Relaxed structures: Fm-3m KBr(100) on Cmcm Ca3VN3(100)

5 cells of KBr(100) on 2 of Ca3VN3(100), with [031] along [001]; the film is strained by −0.3% and −2.5% in the plane and +0.5% along its normal. The learned potential PET-MAD placed the film on the substrate, for up to three pairs of terminations. DFT then relaxed up to 6 Å on each side of the interface, with the rest of the substrate held and the rest of the film rigid, and the same atoms of each slab alone.

The interface (30 Br, 72 Ca, 30 K, 72 N and 24 V atoms), relaxed in r2SCAN+rVV10:
228
Lattice="10.0928 0 0 0 10.3174 0 0 0 57.6" pbc="T T F"
Ca 3.779 1.052 6.907
Ca 8.826 1.052 6.907
Ca 1.253 9.262 6.911
Ca 6.3 9.262 6.911
N 1.248 1.168 7.193
N 6.294 1.168 7.193
N 3.774 9.152 7.2
N 8.82 9.152 7.2
V 1.262 2.07 8.726
V 6.308 2.07 8.726
V 3.784 8.243 8.727
V 8.83 8.243 8.727
N 1.251 3.869 8.816
N 6.298 3.869 8.816
Ca 3.778 4.103 8.824
Ca 8.825 4.103 8.824
Ca 1.256 6.209 8.814
Ca 6.302 6.209 8.814
N 3.774 6.444 8.81
N 8.821 6.444 8.81
N 1.257 1.303 10.369
N 6.304 1.303 10.369
N 3.781 9.006 10.373
N 8.828 9.006 10.373
Ca 3.783 1.162 10.531
Ca 8.83 1.162 10.531
Ca 1.259 9.144 10.533
Ca 6.305 9.144 10.533
Ca 1.256 3.953 11.178
Ca 6.302 3.953 11.178
Ca 3.779 6.368 11.178
Ca 8.825 6.368 11.178
N 3.777 3.891 11.325
N 8.823 3.891 11.325
N 1.251 6.432 11.322
N 6.297 6.432 11.322
Ca 1.262 1.119 12.949
Ca 6.308 1.119 12.949
N 3.785 1.311 12.949
N 8.831 1.311 12.949
V 3.785 3.124 12.949
V 8.831 3.124 12.949
V 1.262 7.194 12.949
V 6.308 7.194 12.949
N 1.262 9.007 12.949
N 6.308 9.007 12.949
Ca 3.785 9.199 12.949
Ca 8.831 9.199 12.949
N 3.785 3.875 14.592
N 8.831 3.875 14.592
N 1.262 6.442 14.592
N 6.308 6.442 14.592
Ca 1.262 3.966 14.765
Ca 6.308 3.966 14.765
Ca 3.785 6.351 14.765
Ca 8.831 6.351 14.765
Ca 3.785 1.192 15.381
Ca 8.831 1.192 15.381
Ca 1.262 9.125 15.381
Ca 6.308 9.125 15.381
N 1.262 1.284 15.554
N 6.308 1.284 15.554
N 3.785 9.034 15.554
N 8.831 9.034 15.554
V 1.262 2.035 17.197
V 6.308 2.035 17.197
N 1.262 3.848 17.197
N 6.308 3.848 17.197
Ca 3.785 4.04 17.197
Ca 8.831 4.04 17.197
Ca 1.262 6.277 17.197
Ca 6.308 6.277 17.197
N 3.785 6.47 17.197
N 8.831 6.47 17.197
V 3.785 8.282 17.197
V 8.831 8.282 17.197
N 1.262 1.284 18.84
N 6.308 1.284 18.84
N 3.785 9.034 18.84
N 8.831 9.034 18.84
Ca 3.785 1.192 19.012
Ca 8.831 1.192 19.012
Ca 1.262 9.125 19.012
Ca 6.308 9.125 19.012
Ca 1.262 3.966 19.629
Ca 6.308 3.966 19.629
Ca 3.785 6.351 19.629
Ca 8.831 6.351 19.629
N 3.785 3.875 19.801
N 8.831 3.875 19.801
N 1.262 6.442 19.801
N 6.308 6.442 19.801
Ca 1.262 1.119 21.445
Ca 6.308 1.119 21.445
N 3.785 1.311 21.445
N 8.831 1.311 21.445
V 3.785 3.124 21.445
V 8.831 3.124 21.445
V 1.262 7.194 21.445
V 6.308 7.194 21.445
N 1.262 9.007 21.445
N 6.308 9.007 21.445
Ca 3.785 9.199 21.445
Ca 8.831 9.199 21.445
N 3.785 3.875 23.088
N 8.831 3.875 23.088
N 1.262 6.442 23.088
N 6.308 6.442 23.088
Ca 1.262 3.966 23.26
Ca 6.308 3.966 23.26
Ca 3.785 6.351 23.26
Ca 8.831 6.351 23.26
Ca 3.785 1.192 23.877
Ca 8.831 1.192 23.877
Ca 1.262 9.125 23.877
Ca 6.308 9.125 23.877
N 1.262 1.284 24.049
N 6.308 1.284 24.049
N 3.785 9.034 24.049
N 8.831 9.034 24.049
V 1.262 2.035 25.692
V 6.308 2.035 25.692
N 1.262 3.848 25.692
N 6.308 3.848 25.692
Ca 3.785 4.04 25.692
Ca 8.831 4.04 25.692
Ca 1.262 6.277 25.692
Ca 6.308 6.277 25.692
N 3.785 6.47 25.692
N 8.831 6.47 25.692
V 3.785 8.282 25.692
V 8.831 8.282 25.692
N 1.267 1.258 27.316
N 6.313 1.282 27.328
N 3.778 9.035 27.328
N 8.824 9.06 27.316
Ca 3.805 1.185 27.481
Ca 8.819 1.232 27.473
Ca 1.273 9.086 27.473
Ca 6.287 9.133 27.482
Ca 1.268 3.992 28.123
Ca 6.308 3.965 28.128
Ca 8.825 6.325 28.124
Ca 3.784 6.353 28.129
N 3.781 3.839 28.27
N 8.837 3.839 28.307
N 1.255 6.478 28.31
N 6.311 6.479 28.271
Ca 1.26 1.065 29.752
Ca 8.832 9.255 29.751
N 3.786 1.267 29.898
N 8.864 1.288 29.889
V 3.791 3.066 29.908
V 6.3 7.252 29.909
N 1.226 9.032 29.887
N 6.302 9.052 29.901
Ca 6.336 1.06 29.964
V 8.836 3.089 29.956
V 1.255 7.231 29.958
Ca 3.754 9.26 29.959
N 3.728 3.934 31.449
N 6.352 6.384 31.45
N 8.757 4.002 31.5
N 1.327 6.322 31.505
Ca 1.228 4.068 31.666
Ca 6.286 4.136 31.73
Ca 3.802 6.179 31.732
Ca 8.858 6.256 31.667
K 6.168 8.336 33.446
Br 6.946 1.218 33.456
K 3.903 2.008 33.467
Br 3.121 9.133 33.482
K 10.079 0.016 33.584
Br 1.094 3.046 34.419
Br 5.035 5.17 34.429
Br 8.973 7.299 34.414
K 8.207 3.997 34.457
K 1.861 6.349 34.452
Br 10.068 0.024 37.287
K 7.027 1.013 37.394
K 3.016 9.35 37.385
Br 4.052 2.073 37.454
Br 5.993 8.291 37.453
K 1.052 3.086 37.602
Br 8.086 4.111 37.606
K 5.022 5.183 37.575
Br 1.958 6.252 37.604
K 8.993 7.279 37.599
K 10.067 0.025 40.799
Br 7.039 1.056 40.799
K 4.011 2.088 40.799
Br 0.984 3.12 40.799
K 8.048 4.152 40.799
Br 5.021 5.183 40.799
K 1.993 6.215 40.799
Br 9.058 7.247 40.799
K 6.03 8.278 40.799
Br 3.002 9.31 40.799
Br 10.067 0.025 44.088
K 7.039 1.056 44.088
Br 4.011 2.088 44.088
K 0.984 3.12 44.088
Br 8.048 4.152 44.088
K 5.021 5.183 44.088
Br 1.993 6.215 44.088
K 9.058 7.247 44.088
Br 6.03 8.278 44.088
K 3.002 9.31 44.088
K 10.077 0.026 47.375
Br 7.047 1.055 47.364
K 4.021 2.089 47.375
Br 0.992 3.119 47.364
K 8.058 4.153 47.375
Br 5.029 5.182 47.364
K 2.003 6.216 47.375
Br 9.066 7.246 47.364
K 6.04 8.28 47.375
Br 3.01 9.309 47.364
K 7.044 1.051 50.634
K 0.988 3.115 50.634
K 5.025 5.178 50.634
K 9.062 7.241 50.634
K 3.007 9.305 50.634
Br 10.071 0.019 50.664
Br 4.015 2.083 50.664
Br 8.052 4.146 50.664
Br 1.996 6.21 50.664
Br 6.034 8.273 50.664

The strained slab of Fm-3m KBr(100) alone (30 Br and 30 K atoms), relaxed in r2SCAN+rVV10:
60
Lattice="10.0928 0 0 0 10.3174 0 0 0 30.24" pbc="T T F"
K 10.063 0.035 6.938
Br 7.032 1.067 6.902
K 4.008 2.099 6.929
Br 0.978 3.126 6.907
K 8.044 4.169 6.943
Br 5.016 5.193 6.896
K 1.99 6.218 6.94
Br 9.053 7.262 6.909
K 6.025 8.285 6.93
Br 2.998 9.319 6.904
Br 10.06 0.036 10.205
K 7.035 1.066 10.186
Br 4.005 2.099 10.201
K 0.978 3.129 10.192
Br 8.041 4.162 10.203
K 5.014 5.194 10.189
Br 1.986 6.225 10.203
K 9.053 7.258 10.194
Br 6.021 8.288 10.201
K 2.993 9.322 10.187
K 10.055 0.041 13.48
Br 7.027 1.073 13.48
K 4 2.105 13.48
Br 0.972 3.136 13.48
K 8.037 4.168 13.48
Br 5.009 5.2 13.48
K 1.981 6.232 13.48
Br 9.046 7.263 13.48
K 6.018 8.295 13.48
Br 2.99 9.327 13.48
Br 10.055 0.041 16.768
K 7.027 1.073 16.768
Br 4 2.105 16.768
K 0.972 3.136 16.768
Br 8.037 4.168 16.768
K 5.009 5.2 16.768
Br 1.981 6.232 16.768
K 9.046 7.263 16.768
Br 6.018 8.295 16.768
K 2.99 9.327 16.768
Br 7.036 1.072 20.044
Br 0.98 3.135 20.044
Br 5.017 5.199 20.044
Br 9.054 7.262 20.044
Br 2.999 9.325 20.044
K 10.065 0.042 20.055
K 4.009 2.106 20.055
K 8.047 4.169 20.055
K 1.991 6.233 20.055
K 6.028 8.296 20.055
Br 10.059 0.036 23.344
K 7.032 1.068 23.314
Br 4.003 2.099 23.344
K 0.976 3.131 23.314
Br 8.04 4.163 23.344
K 5.013 5.194 23.314
Br 1.985 6.226 23.344
K 9.05 7.258 23.314
Br 6.022 8.29 23.344
K 2.995 9.321 23.314
